Relaxed structures from a DFT study of perovskite SrTiO3 with 1 Hf for Ti in 4 formula units; (001) film at +2% biaxial strain

They can include metastable forms, forms that only their symmetry keeps from distorting, and reference structures, such as a clean host or a free molecule. Many lattices were held, and may come from another functional. Learned potentials proposed many of the starting structures, and made any amorphous part.

A crystal, started in the perovskite structure (1 Hf, 12 O, 4 Sr and 3 Ti atoms), relaxed in PBEsol while clamped as a (001) film:
20
Lattice="4.0206 4.0206 0 4.0206 -4.0206 0 0.0063 0.0017 -7.7732" pbc="T T T"
O 1.865 1.795 -7.771
O 6.218 -0.078 -6.008
O 3.994 1.823 -6.012
Ti 6.013 -1.989 -5.886
Hf 6.02 2.022 -5.836
O 4.101 -1.868 -5.621
O 1.873 0.031 -5.631
Sr 3.956 -3.944 -3.872
Sr 3.935 0.087 -3.877
O 2.266 2.138 -3.857
O 5.912 1.727 -3.813
O 4.089 -2.027 -2.133
O 2.031 -0.055 -2.109
Ti 5.937 -1.902 -1.996
Ti 5.928 2.111 -1.95
O 6.043 -0.062 -1.756
O 4.08 2.005 -1.751
Sr 3.986 -3.972 -0.074
O 2.296 -1.893 -0.074
Sr 3.977 0.028 -0.075

A crystal, started in the perovskite structure (1 Hf, 12 O, 4 Sr and 3 Ti atoms), relaxed in r2SCAN+rVV10 while clamped as a (001) film:
20
Lattice="4.0245 4.0245 0 4.0245 -4.0245 0 0.0068 -0.0004 -7.7863" pbc="T T T"
O 6.183 -0.074 -6.008
O 3.996 1.866 -6.016
Ti 6.024 -1.998 -5.888
Hf 6.03 2.02 -5.846
O 1.903 0.033 -5.661
O 4.101 -1.899 -5.649
Sr 3.971 -3.965 -3.874
Sr 3.959 0.069 -3.877
O 2.246 2.132 -3.868
O 5.921 1.758 -3.822
O 4.092 -2.027 -2.125
O 2.031 -0.054 -2.103
Ti 5.946 -1.911 -1.992
Ti 5.938 2.11 -1.953
O 6.05 -0.062 -1.779
O 4.083 2.005 -1.77
Sr 3.995 -3.984 -0.063
O 2.274 -1.901 -0.074
Sr 3.988 0.024 -0.064
O 1.869 1.812 -0.002

A crystal, started in the perovskite structure (1 Hf, 12 O, 4 Sr and 3 Ti atoms), relaxed in LDA while clamped as a (001) film:
20
Lattice="3.9809 3.9809 0 3.9809 -3.9809 0 0.0163 -0.0091 -7.7006" pbc="T T T"
O 6.183 -0.083 -5.961
O 3.957 1.779 -5.972
Ti 5.966 -1.979 -5.813
Hf 5.97 1.993 -5.783
O 4.066 -1.83 -5.559
O 1.835 0.029 -5.578
Sr 3.921 -3.91 -3.827
Sr 3.903 0.077 -3.829
O 5.848 1.698 -3.778
O 2.257 2.114 -3.83
O 4.041 -1.997 -2.127
O 2.002 -0.046 -2.095
Ti 5.89 -1.899 -1.962
Ti 5.881 2.078 -1.933
O 5.991 -0.053 -1.742
O 4.033 1.978 -1.731
Sr 3.956 -3.943 -0.072
O 2.286 -1.869 -0.076
Sr 3.956 0.014 -0.073
O 1.824 1.78 -0.007
